Relaxed structures from a DFT study of an N dangling bond (backed by two Ga and one Al) near the interface of Al2O3 on Al0.25Ga0.75N(0001)

They can include metastable forms and reference structures, such as a clean host or a free molecule. Learned potentials proposed many of the starting structures, and made any amorphous part.

A reaction's end (Al71Ga56H5N75O79, net moment 1 μB), relaxed in r2SCAN:
286
Lattice="11.4785 0 0 -0.4415 11.47 0 -0.3357 -0.4538 23.5157" pbc="T T T"
N 3.484 0.887 0.018
N 5.57 3.182 0.039
N 2.522 4.005 0.122
N 10.945 4.797 0.121
N 7.84 5.499 0.069
N 0.792 10.094 0.062
N 0.349 1.686 0.199
N 8.715 2.401 0.151
N 4.702 6.293 0.205
N 6.908 8.6 0.189
N 6.527 0.168 0.319
N 1.721 7.09 0.343
N 10.027 7.851 0.332
N 3.939 9.33 0.259
N 9.105 10.926 0.332
Al 5.167 1.463 0.728
Ga 2.175 2.181 0.725
Ga 7.342 3.723 0.687
Ga 10.466 3.008 0.753
Ga 4.316 4.466 0.77
Ga 1.212 5.253 0.822
Ga 9.565 6.004 0.814
Ga 6.535 6.767 0.783
Ga 2.556 10.626 0.763
Ga 10.948 11.343 0.808
Al 8.274 0.723 0.883
Al 3.482 7.578 0.863
Ga 0.338 8.363 0.865
Ga 8.653 9.099 0.906
Al 5.655 9.842 0.866
N 5.162 1.395 2.674
N 2.145 2.17 2.701
N 10.506 2.971 2.707
N 7.389 3.728 2.688
N 4.306 4.492 2.73
N 6.515 6.801 2.738
N 3.395 7.563 2.748
N 2.542 10.67 2.725
N 8.231 0.686 2.761
N 1.23 5.301 2.772
N 9.604 6.016 2.768
N 0.38 8.312 2.805
N 8.714 9.094 2.821
N 5.651 9.896 2.751
N 10.939 11.374 2.752
Al 6.494 0.187 3.343
Al 3.435 0.934 3.337
Ga 5.63 3.195 3.321
Ga 2.541 3.975 3.349
Ga 0.357 1.701 3.355
Ga 8.726 2.477 3.355
Ga 10.94 4.746 3.386
Ga 7.824 5.503 3.359
Ga 4.746 6.284 3.358
Al 1.674 7.047 3.377
Ga 10.058 7.809 3.388
Ga 6.941 8.582 3.409
Ga 3.861 9.368 3.354
Ga 0.799 10.119 3.402
Ga 9.154 10.895 3.395
N 6.515 0.18 5.243
N 3.399 0.897 5.255
N 0.307 1.723 5.314
N 8.778 2.477 5.315
N 5.64 3.214 5.28
N 2.539 3.976 5.301
N 10.921 4.705 5.345
N 7.805 5.545 5.314
N 4.791 6.314 5.315
N 1.659 7.036 5.276
N 10.027 7.839 5.339
N 3.833 9.389 5.305
N 0.82 10.129 5.348
N 9.166 10.84 5.348
N 6.983 8.562 5.359
Ga 8.279 0.681 5.927
Ga 5.17 1.43 5.903
Ga 2.093 2.191 5.946
Al 10.499 2.958 5.95
Ga 7.41 3.733 5.918
Ga 4.315 4.506 5.892
Ga 9.6 6.026 5.923
Al 6.526 6.806 5.912
Ga 3.423 7.581 5.917
Ga 0.341 8.327 5.938
Al 8.728 9.087 5.933
Ga 5.628 9.869 5.917
Al 2.546 10.634 5.928
Ga 11.383 -0.081 5.963
Ga 1.217 5.255 5.951
N 4.269 4.495 7.833
N 6.532 6.807 7.799
N 8.751 9.098 7.829
N 2.565 10.607 7.828
N -0.061 -0.051 7.921
N 8.283 0.706 7.886
N 5.158 1.445 7.854
N 2.056 2.227 7.925
N 10.496 2.903 7.861
N 7.438 3.699 7.872
N 1.25 5.225 7.928
N 9.616 6.012 7.865
N 3.431 7.623 7.87
N 0.346 8.316 7.887
N 5.583 9.875 7.865
Ga 5.627 3.235 8.44
Ga 4.757 6.299 8.414
Ga 6.961 8.618 8.442
Ga 6.5 0.192 8.502
Ga 3.394 0.922 8.511
Al 0.329 1.688 8.543
Al 8.748 2.448 8.465
Al 2.572 3.969 8.478
Ga 10.905 4.719 8.505
Ga 7.838 5.523 8.469
Ga 1.677 7.053 8.507
Ga 10.056 7.793 8.507
Al 3.854 9.378 8.472
Ga 0.806 10.095 8.536
Ga 9.192 10.884 8.502
N 8.778 2.465 10.349
N 4.767 6.279 10.333
N 5.605 3.27 10.377
N 2.655 3.979 10.389
N 7.812 5.535 10.418
N 6.938 8.696 10.376
N 3.855 9.414 10.369
N 9.213 10.883 10.448
N 6.46 0.204 10.465
N 3.368 0.889 10.482
N 0.304 1.681 10.493
N 10.877 4.695 10.478
N 1.693 7.029 10.481
N 10.062 7.758 10.454
N 0.85 10.045 10.502
Ga 7.407 3.714 10.917
Ga 1.236 5.2 10.887
Ga 5.124 1.513 11.029
Al 10.459 2.929 11.045
Al 4.384 4.562 10.984
Ga 6.503 6.863 10.959
Ga 3.495 7.597 10.974
Ga 8.747 9.106 11.001
Al 5.596 9.906 10.989
Ga 8.279 0.683 11.066
Ga 2.085 2.229 11.064
Ga 0.34 8.256 11.144
Al 2.553 10.598 11.111
Ga -0.061 -0.185 11.185
Ga 9.541 6.008 11.172
H 8.309 0.688 12.6
O 4.747 4.763 12.744
O 1.172 4.99 12.717
O 6.601 7.336 12.726
O 5.341 9.902 12.73
O 4.738 2.022 12.849
O 7.342 3.364 12.751
O 3.876 7.476 12.777
O 9.069 8.956 12.823
O 10.412 2.973 12.87
O 2.593 10.782 12.908
O 1.874 2.423 12.985
O 9.008 6.103 13.005
O 0.237 7.874 13.046
O -0.244 10.723 12.989
Al 5.696 3.387 13.623
Al 8.16 7.64 13.555
Al 8.767 2.845 13.745
Al 0.519 3.564 13.666
Al 5.325 8.287 13.695
Al 3.993 6.028 13.799
Al 0.842 6.372 13.781
Al 4.172 10.731 13.83
Al 10.576 9.186 13.947
Al 3.321 2.168 13.984
Al 1.144 11.154 14.183
O 8.694 1.277 14.623
O -0.357 5.343 14.59
O 2.411 6.17 14.65
O 5.551 0.396 14.816
O 4.147 3.544 14.835
Al 9.341 5.697 14.792
O 6.969 8.557 14.753
O 5.106 6.768 14.917
O 4.246 9.302 14.864
O 3.102 0.691 14.994
O 9.609 7.596 14.983
O 0.443 0.801 15.053
O 6.688 2.91 15.084
O 9.033 3.945 15.052
O 0.755 9.649 15.119
O 9.478 10.188 15.117
Al 10.171 0.441 15.256
Al 7.049 1.084 15.436
O 0.873 3.351 15.398
O 7.529 5.847 15.517
Al 8.004 9.542 15.844
Al 6.515 7.229 16.008
Al 7.505 4.134 16.177
Al -0.107 4.736 16.326
Al 4.516 0.754 16.352
Al 2.36 6.354 16.418
O 7.27 11.01 16.413
Al 0.559 1.924 16.548
Al 4.359 3.864 16.577
Al 4.033 9.032 16.555
O 2.518 8.103 16.732
O 10.315 1.271 16.782
O 9.753 5.688 16.809
Al 0.993 9.116 16.771
O 0.743 6.142 16.869
Al 9.654 7.472 16.902
O 6.153 1.342 17.037
O 7.991 8.164 16.977
O 3.819 2.27 17.123
O 5.937 4.422 17.222
O 5.316 7.95 17.217
O 3.275 5.115 17.28
O 10.811 8.78 17.297
O 3.953 10.663 17.296
O -0.204 3.402 17.54
O 8.492 3.699 17.663
Al 7.164 0.294 17.935
Al 9.615 2.381 17.948
O 1.517 1.316 17.985
O 1.568 9.807 18.363
Al 9.083 5.247 18.547
O 8.488 1.11 18.655
Al 3.264 2.229 18.801
O 9.723 7.121 18.853
Al 5.069 7.585 18.936
Al 5.898 4.545 19.044
Al 10.271 9.199 18.974
Al 1.518 -0.084 19.101
O 5.899 10.714 19.091
O 2.103 3.589 19.194
Al 2.942 5.209 19.215
O 8.677 10.019 19.206
Al 4.084 10.573 19.215
O -0.634 10.915 19.185
Al 0.278 3.366 19.327
O 4.659 5.919 19.289
O 1.702 6.562 19.333
O 3.744 8.734 19.258
O 3.397 0.525 19.469
O 10.564 2.059 19.478
O 4.789 3.19 19.519
O 10.653 4.844 19.471
Al 1.947 8.37 19.518
Al 9.847 0.39 19.564
O 7.534 5.126 19.568
Al -0.192 6.571 19.694
Al 7.103 9.609 19.725
O 6.487 8.018 19.808
O 0.117 8.417 19.955
O 1.573 -0.336 21.021
O 3.097 4.984 21.145
O 6.699 1.982 21.218
O 0.541 3.531 21.215
O 3.985 10.533 21.195
O 9.287 0.528 21.29
O 2.047 8.616 21.335
O 3.398 2.196 21.427
Al 5.216 2.851 21.407
O 5.799 4.674 21.418
O 10.726 6.272 21.441
O 8.924 3.759 21.469
Al 7.589 5.05 21.508
H 1.513 6.207 21.5
O 7.222 9.682 21.498
Al 3.177 0.374 21.551
O 7.986 6.85 21.611
O 4.807 7.555 21.597
O 10.007 9.198 21.618
Al 0.463 9.523 21.627
Al 10.579 4.456 21.723
Al 8.319 2.033 21.768
Al 2.232 3.543 21.756
Al 6.603 8.001 21.757
Al 4.478 5.806 21.856
Al 3.665 8.926 21.909
Al 9.592 7.468 22.022
Al 8.736 10.399 22.029
H 0.007 1.209 22.693
H 6.22 -0.305 22.808
H 1.365 6.626 22.819

A reaction's end (Al71Ga56H5N75O79, net moment 1 μB), relaxed in r2SCAN under constraints:
286
Lattice="11.4785 0 0 -0.4415 11.47 0 -0.3357 -0.4538 23.5157" pbc="T T T"
N 3.484 0.887 0.02
N 5.57 3.185 0.042
N 2.523 4.004 0.121
N 10.943 4.798 0.121
N 7.843 5.501 0.07
N 0.789 10.1 0.062
N 0.348 1.69 0.2
N 8.714 2.402 0.152
N 4.704 6.293 0.199
N 6.904 8.604 0.19
N 6.527 0.171 0.32
N 10.021 7.854 0.328
N 3.939 9.334 0.256
N 9.103 10.929 0.333
N 1.715 7.088 0.576
Al 5.166 1.465 0.729
Ga 2.176 2.18 0.727
Ga 7.341 3.726 0.688
Ga 10.463 3.009 0.755
Ga 4.316 4.468 0.771
Ga 1.207 5.235 0.832
Ga 9.566 6.007 0.816
Ga 6.538 6.768 0.781
Ga 2.554 10.625 0.764
Ga 10.945 11.349 0.81
Al 8.272 0.726 0.884
Al 3.506 7.585 0.871
Ga 0.318 8.382 0.87
Ga 8.649 9.102 0.906
Al 5.654 9.847 0.866
N 5.162 1.397 2.676
N 2.145 2.17 2.703
N 10.503 2.972 2.709
N 7.389 3.73 2.69
N 4.306 4.494 2.732
N 6.517 6.802 2.738
N 2.542 10.671 2.727
N 8.23 0.688 2.763
N 1.226 5.287 2.791
N 9.605 6.018 2.77
N 3.411 7.568 2.763
N 0.37 8.322 2.82
N 8.711 9.097 2.821
N 5.651 9.9 2.752
N 10.938 11.378 2.753
Al 6.494 0.19 3.345
Al 3.435 0.934 3.339
Ga 5.631 3.196 3.322
Ga 0.356 1.704 3.358
Ga 8.724 2.478 3.358
Ga 2.544 3.971 3.357
Ga 10.935 4.745 3.394
Ga 7.825 5.504 3.361
Ga 4.753 6.281 3.366
Al 1.674 7.048 3.364
Ga 10.051 7.811 3.395
Ga 6.939 8.584 3.41
Ga 3.863 9.376 3.362
Ga 0.798 10.127 3.408
Ga 9.153 10.897 3.397
N 6.515 0.181 5.245
N 3.399 0.898 5.257
N 0.306 1.725 5.316
N 8.778 2.478 5.317
N 5.64 3.215 5.282
N 2.541 3.975 5.307
N 7.805 5.546 5.316
N 4.792 6.314 5.32
N 1.659 7.038 5.271
N 10.025 7.84 5.343
N 3.834 9.392 5.31
N 9.165 10.841 5.349
N 10.919 4.706 5.352
N 6.982 8.564 5.361
N 0.82 10.132 5.352
Ga 8.279 0.683 5.929
Ga 5.17 1.432 5.905
Ga 7.41 3.735 5.92
Ga 4.317 4.506 5.897
Ga 9.599 6.027 5.927
Al 6.526 6.808 5.915
Ga 3.422 7.582 5.916
Ga 0.342 8.328 5.937
Al 8.727 9.089 5.936
Ga 5.628 9.871 5.921
Al 2.546 10.636 5.932
Ga 11.382 -0.079 5.966
Ga 2.092 2.191 5.95
Al 10.498 2.958 5.954
Ga 1.218 5.258 5.95
N 4.269 4.496 7.836
N 6.533 6.809 7.802
N 8.75 9.1 7.831
N 2.565 10.609 7.831
N -0.061 -0.049 7.923
N 8.283 0.707 7.888
N 5.158 1.446 7.856
N 2.056 2.228 7.927
N 10.496 2.904 7.864
N 7.438 3.7 7.874
N 1.25 5.227 7.928
N 9.615 6.013 7.868
N 3.43 7.624 7.869
N 0.346 8.316 7.887
N 5.583 9.877 7.868
Ga 5.628 3.236 8.442
Ga 4.756 6.301 8.415
Ga 6.961 8.619 8.445
Ga 6.5 0.194 8.505
Ga 3.394 0.923 8.514
Al 0.329 1.689 8.546
Al 8.748 2.449 8.467
Al 2.571 3.97 8.479
Ga 10.906 4.72 8.507
Ga 7.838 5.524 8.472
Ga 1.677 7.054 8.507
Ga 10.056 7.795 8.508
Al 3.854 9.379 8.473
Ga 0.805 10.096 8.537
Ga 9.192 10.886 8.504
N 4.767 6.28 10.334
N 8.778 2.466 10.351
N 5.605 3.27 10.378
N 2.655 3.98 10.389
N 7.812 5.536 10.419
N 6.937 8.697 10.378
N 3.855 9.414 10.37
N 9.213 10.884 10.45
N 6.46 0.205 10.467
N 3.368 0.89 10.484
N 0.304 1.681 10.495
N 10.877 4.697 10.479
N 1.693 7.03 10.481
N 10.062 7.76 10.455
N 0.85 10.046 10.502
Ga 7.407 3.715 10.918
Ga 1.237 5.201 10.888
Ga 5.124 1.514 11.031
Al 10.46 2.93 11.046
Al 4.384 4.563 10.984
Ga 6.503 6.863 10.96
Ga 3.495 7.598 10.975
Ga 8.747 9.107 11.002
Al 5.595 9.907 10.991
Ga 8.279 0.684 11.068
Ga 2.085 2.23 11.065
Ga 0.34 8.258 11.145
Al 2.553 10.599 11.112
Ga -0.061 -0.184 11.186
Ga 9.542 6.009 11.174
H 8.309 0.688 12.602
O 4.747 4.765 12.744
O 1.174 4.992 12.718
O 6.6 7.335 12.727
O 5.339 9.902 12.731
O 7.342 3.365 12.75
O 3.874 7.475 12.778
O 9.068 8.956 12.823
O 4.739 2.023 12.85
O 10.413 2.975 12.87
O 2.592 10.781 12.907
O 1.875 2.425 12.985
O 9.01 6.103 13.006
O 0.237 7.875 13.046
O -0.245 10.722 12.988
Al 5.696 3.389 13.622
Al 8.159 7.639 13.556
Al 8.768 2.847 13.744
Al 0.521 3.565 13.666
Al 5.324 8.286 13.696
Al 3.992 6.027 13.801
Al 0.844 6.374 13.78
Al 4.17 10.731 13.832
Al 10.575 9.186 13.947
Al 3.321 2.171 13.986
Al 1.144 11.154 14.182
O 8.694 1.279 14.621
O -0.353 5.348 14.593
O 2.409 6.171 14.654
O 5.553 0.395 14.815
O 4.147 3.549 14.834
Al 9.344 5.699 14.794
O 6.967 8.558 14.752
O 5.105 6.767 14.918
O 4.243 9.301 14.865
O 3.103 0.691 14.992
O 0.442 0.803 15.048
O 9.035 3.947 15.049
O 9.61 7.599 14.981
O 6.688 2.911 15.083
O 0.755 9.651 15.12
O 9.478 10.189 15.115
Al 10.171 0.441 15.254
Al 7.05 1.086 15.435
O 0.876 3.352 15.396
O 7.53 5.849 15.515
Al 8.003 9.543 15.843
Al 6.515 7.23 16.007
Al 7.506 4.135 16.174
Al -0.105 4.737 16.327
Al 4.518 0.754 16.35
Al 2.36 6.354 16.423
O 7.272 11.012 16.412
Al 0.56 1.923 16.544
Al 4.361 3.866 16.576
Al 4.032 9.032 16.556
O 2.516 8.103 16.735
O 10.316 1.268 16.781
O 9.754 5.69 16.803
Al 0.993 9.121 16.773
O 0.747 6.135 16.888
Al 9.653 7.474 16.901
O 6.155 1.343 17.036
O 7.99 8.166 16.975
O 3.821 2.271 17.118
O 5.94 4.424 17.22
O 5.316 7.95 17.215
O 3.279 5.117 17.283
O 10.81 8.782 17.294
O 3.953 10.664 17.294
O -0.204 3.398 17.535
O 8.494 3.699 17.659
Al 7.167 0.297 17.934
Al 9.619 2.381 17.946
O 1.519 1.313 17.977
O 1.566 9.808 18.365
Al 9.085 5.247 18.541
O 8.491 1.113 18.656
Al 3.268 2.228 18.795
O 9.72 7.121 18.844
Al 5.069 7.586 18.935
Al 5.901 4.545 19.042
Al 10.271 9.2 18.971
Al 1.518 -0.08 19.1
O 5.9 10.716 19.088
O 2.105 3.584 19.188
Al 2.944 5.207 19.22
O 8.677 10.02 19.206
Al 4.086 10.574 19.213
O -0.634 10.914 19.185
Al 0.28 3.37 19.323
O 4.664 5.92 19.29
O 3.746 8.735 19.255
O 1.702 6.556 19.369
O 3.397 0.524 19.465
O 10.569 2.06 19.479
O 4.797 3.185 19.514
O 10.654 4.843 19.456
Al 1.945 8.37 19.522
Al 9.85 0.392 19.565
O 7.539 5.127 19.564
Al -0.195 6.57 19.687
Al 7.102 9.613 19.724
O 6.485 8.023 19.809
O 0.111 8.415 19.956
O 1.563 -0.309 21.024
O 3.126 4.954 21.133
O 6.699 1.976 21.221
O 0.548 3.55 21.211
O 3.998 10.544 21.196
O 9.289 0.53 21.291
O 2.049 8.671 21.32
O 3.405 2.191 21.428
Al 5.218 2.85 21.4
O 5.811 4.67 21.416
O 10.697 6.267 21.424
Al 3.179 0.374 21.55
O 8.925 3.757 21.468
Al 7.594 5.053 21.503
O 7.219 9.686 21.498
O 7.976 6.854 21.612
O 4.802 7.556 21.596
O 10.005 9.204 21.619
Al 0.46 9.541 21.622
Al 10.577 4.458 21.723
Al 8.318 2.033 21.768
Al 2.239 3.535 21.753
Al 4.489 5.801 21.848
H 1.801 6.159 21.793
Al 6.598 8.006 21.756
Al 3.666 8.936 21.904
Al 9.585 7.472 22.015
Al 8.733 10.402 22.03
H 1.233 6.539 22.09
H 0.009 1.211 22.694
H 6.218 -0.299 22.809

A reaction's end (Al71Ga56H5N75O79, net moment 1 μB), relaxed in r2SCAN:
286
Lattice="11.4785 0 0 -0.4415 11.47 0 -0.3357 -0.4538 23.5157" pbc="T T T"
N 3.486 0.88 0.023
N 5.571 3.176 0.042
N 2.52 3.994 0.133
N 10.94 4.789 0.118
N 7.839 5.493 0.069
N 0.793 10.09 0.067
N 0.349 1.681 0.204
N 8.714 2.395 0.152
N 4.709 6.284 0.209
N 6.922 8.592 0.189
N 6.529 0.159 0.319
N 1.689 7.07 0.33
N 10.033 7.844 0.332
N 3.941 9.323 0.251
N 9.109 10.921 0.334
Al 5.169 1.455 0.73
Ga 2.176 2.17 0.734
Ga 7.341 3.718 0.689
Ga 10.464 3.002 0.753
Ga 4.318 4.461 0.771
Ga 1.202 5.234 0.83
Ga 9.564 5.998 0.814
Ga 6.535 6.762 0.782
Al 3.469 7.564 0.83
Ga 2.56 10.617 0.762
Ga 10.949 11.34 0.814
Al 8.275 0.717 0.883
Ga 0.332 8.363 0.879
Ga 8.66 9.091 0.906
Al 5.659 9.83 0.861
N 5.162 1.389 2.676
N 2.144 2.163 2.708
N 10.504 2.965 2.708
N 7.389 3.723 2.69
N 4.305 4.486 2.732
N 6.513 6.795 2.739
N 3.385 7.554 2.728
N 5.65 9.888 2.749
N 2.543 10.663 2.725
N 8.23 0.679 2.763
N 1.227 5.293 2.777
N 9.603 6.01 2.769
N 0.379 8.308 2.814
N 8.715 9.088 2.823
N 10.939 11.369 2.757
Al 6.493 0.179 3.343
Al 3.436 0.926 3.34
Ga 5.63 3.19 3.323
Ga 3.859 9.356 3.347
Ga 0.355 1.696 3.36
Ga 8.724 2.471 3.357
Ga 2.541 3.969 3.353
Ga 10.936 4.74 3.39
Ga 7.821 5.498 3.361
Ga 4.741 6.282 3.351
Al 1.672 7.041 3.379
Ga 10.056 7.803 3.394
Ga 6.942 8.576 3.409
Ga 0.8 10.116 3.407
Ga 9.153 10.889 3.398
N 6.514 0.174 5.244
N 3.399 0.891 5.258
N 0.305 1.718 5.319
N 8.777 2.471 5.318
N 5.639 3.209 5.283
N 2.538 3.97 5.305
N 10.919 4.7 5.349
N 7.803 5.539 5.316
N 4.788 6.311 5.311
N 1.658 7.031 5.278
N 10.026 7.833 5.343
N 3.832 9.381 5.301
N 6.982 8.557 5.36
N 0.819 10.124 5.352
N 9.165 10.835 5.351
Ga 8.277 0.676 5.929
Ga 5.169 1.425 5.905
Ga 2.092 2.185 5.95
Ga 7.409 3.728 5.921
Ga 4.314 4.503 5.893
Ga 9.598 6.02 5.927
Al 6.523 6.801 5.912
Ga 3.422 7.576 5.918
Ga 0.34 8.322 5.941
Al 8.727 9.082 5.936
Ga 5.625 9.863 5.917
Al 2.546 10.627 5.929
Ga 11.382 -0.086 5.966
Al 10.497 2.953 5.954
Ga 1.216 5.25 5.954
N 4.267 4.491 7.835
N 6.53 6.803 7.8
N 8.749 9.094 7.832
N 2.564 10.602 7.83
N -0.062 -0.055 7.925
N 8.281 0.702 7.889
N 5.157 1.441 7.857
N 2.055 2.223 7.929
N 10.495 2.899 7.865
N 7.436 3.695 7.875
N 1.248 5.221 7.931
N 9.614 6.007 7.869
N 3.429 7.619 7.872
N 0.344 8.311 7.89
N 5.581 9.871 7.866
Ga 5.625 3.232 8.443
Ga 4.755 6.295 8.417
Ga 6.958 8.613 8.444
Ga 6.498 0.187 8.505
Ga 3.393 0.917 8.515
Al 0.328 1.684 8.547
Al 8.746 2.443 8.469
Al 2.57 3.965 8.482
Ga 10.903 4.715 8.51
Ga 7.836 5.519 8.472
Ga 1.675 7.048 8.51
Ga 10.054 7.789 8.51
Al 3.853 9.373 8.475
Ga 0.805 10.091 8.539
Ga 9.19 10.88 8.505
N 4.765 6.275 10.337
N 8.776 2.461 10.354
N 5.603 3.267 10.38
N 2.652 3.976 10.393
N 7.81 5.532 10.422
N 6.935 8.693 10.379
N 3.853 9.41 10.373
N 6.458 0.2 10.468
N 3.367 0.886 10.486
N 0.302 1.678 10.498
N 10.874 4.692 10.483
N 1.691 7.025 10.485
N 10.059 7.755 10.458
N 0.848 10.042 10.505
N 9.211 10.879 10.451
Ga 7.405 3.711 10.921
Ga 1.234 5.196 10.893
Ga 5.123 1.51 11.033
Al 4.382 4.559 10.989
Ga 6.501 6.86 10.963
Ga 3.493 7.593 10.979
Ga 8.744 9.103 11.004
Al 5.593 9.902 10.994
Ga 8.277 0.678 11.071
Ga 2.084 2.225 11.068
Al 10.457 2.926 11.05
Ga 0.337 8.254 11.146
Al 2.551 10.595 11.115
Ga -0.063 -0.188 11.187
Ga 9.539 6.005 11.177
H 8.304 0.68 12.605
O 4.744 4.762 12.749
O 1.166 4.988 12.725
O 6.598 7.333 12.73
O 5.337 9.898 12.735
O 7.341 3.365 12.756
O 3.87 7.471 12.783
O 9.065 8.955 12.826
O 4.739 2.022 12.854
O 10.411 2.974 12.876
O 2.591 10.78 12.912
O 1.875 2.421 12.991
O 9.007 6.102 13.012
O 0.234 7.874 13.05
O -0.247 10.723 12.991
Al 5.695 3.389 13.628
Al 8.156 7.639 13.56
Al 0.521 3.558 13.672
Al 5.32 8.282 13.701
Al 8.766 2.85 13.753
Al 3.987 6.023 13.808
Al 0.839 6.373 13.784
Al 4.169 10.728 13.836
Al 10.573 9.188 13.949
Al 3.323 2.168 13.99
Al 1.142 11.156 14.186
O 8.691 1.279 14.625
O -0.357 5.358 14.609
O 2.404 6.169 14.662
O 5.55 0.394 14.819
O 4.145 3.548 14.841
Al 9.339 5.701 14.8
O 6.965 8.555 14.758
O 5.103 6.764 14.922
O 4.24 9.297 14.87
O 3.101 0.69 14.998
O 9.602 7.599 14.989
O 0.439 0.804 15.054
O 6.686 2.913 15.091
O 9.034 3.948 15.06
O 0.754 9.651 15.122
O 9.476 10.189 15.119
Al 10.168 0.442 15.259
Al 7.047 1.085 15.439
O 0.865 3.353 15.405
O 7.527 5.847 15.525
Al 8.003 9.541 15.846
Al 6.51 7.228 16.015
Al 7.503 4.136 16.187
Al -0.112 4.739 16.338
Al 4.515 0.751 16.357
Al 2.356 6.349 16.431
O 7.271 11.01 16.414
Al 0.554 1.925 16.552
Al 4.36 3.865 16.585
Al 4.03 9.027 16.562
O 2.512 8.1 16.744
O 10.311 1.272 16.784
O 9.75 5.692 16.822
Al 0.992 9.122 16.774
O 0.748 6.126 16.913
Al 9.648 7.473 16.91
O 6.152 1.34 17.041
O 7.988 8.167 16.984
O 3.819 2.269 17.124
O 5.936 4.426 17.234
O 5.311 7.944 17.223
O 3.278 5.116 17.291
O 10.811 8.778 17.298
O 3.956 10.66 17.3
O -0.215 3.404 17.55
O 8.49 3.702 17.672
Al 7.164 0.292 17.937
O 1.515 1.315 17.981
Al 9.612 2.382 17.953
O 1.57 9.813 18.362
Al 9.079 5.248 18.562
O 8.486 1.11 18.658
Al 3.263 2.23 18.801
O 9.728 7.118 18.868
Al 5.077 7.584 18.949
Al 10.276 9.203 18.975
Al 1.521 -0.079 19.103
Al 5.889 4.549 19.059
O 5.904 10.708 19.093
O 2.094 3.583 19.183
Al 2.932 5.203 19.23
O 8.683 10.023 19.201
Al 4.089 10.574 19.22
O -0.63 10.918 19.188
Al 0.275 3.362 19.334
O 4.647 5.924 19.309
O 3.749 8.733 19.268
O 1.704 6.56 19.386
O 3.396 0.524 19.467
O 10.561 2.057 19.483
O 4.78 3.192 19.523
O 10.644 4.842 19.502
Al 1.946 8.375 19.513
Al 9.847 0.388 19.565
O 7.528 5.124 19.577
Al -0.175 6.572 19.694
Al 7.112 9.602 19.718
O 6.521 8.003 19.789
O 0.12 8.424 19.95
O 1.568 -0.317 21.027
O 3.081 4.947 21.143
O 6.703 2.003 21.218
O 0.544 3.519 21.22
O 3.993 10.537 21.196
O 9.287 0.526 21.293
O 2.046 8.666 21.324
O 3.401 2.187 21.434
Al 5.213 2.862 21.414
O 5.784 4.688 21.421
O 8.929 3.764 21.473
Al 7.582 5.044 21.514
O 10.831 6.286 21.466
O 7.236 9.675 21.491
Al 3.181 0.37 21.557
O 8.031 6.837 21.606
O 4.868 7.576 21.589
O 10.018 9.2 21.62
Al 0.454 9.544 21.628
Al 10.588 4.459 21.714
Al 8.322 2.036 21.769
Al 2.228 3.519 21.771
Al 4.445 5.831 21.849
Al 6.646 7.99 21.755
H 2.673 6.826 21.916
Al 3.684 8.919 21.901
Al 9.638 7.457 22.02
Al 8.741 10.397 22.031
H 0.011 1.203 22.697
H 6.219 -0.311 22.808
H 1.262 6.621 22.828
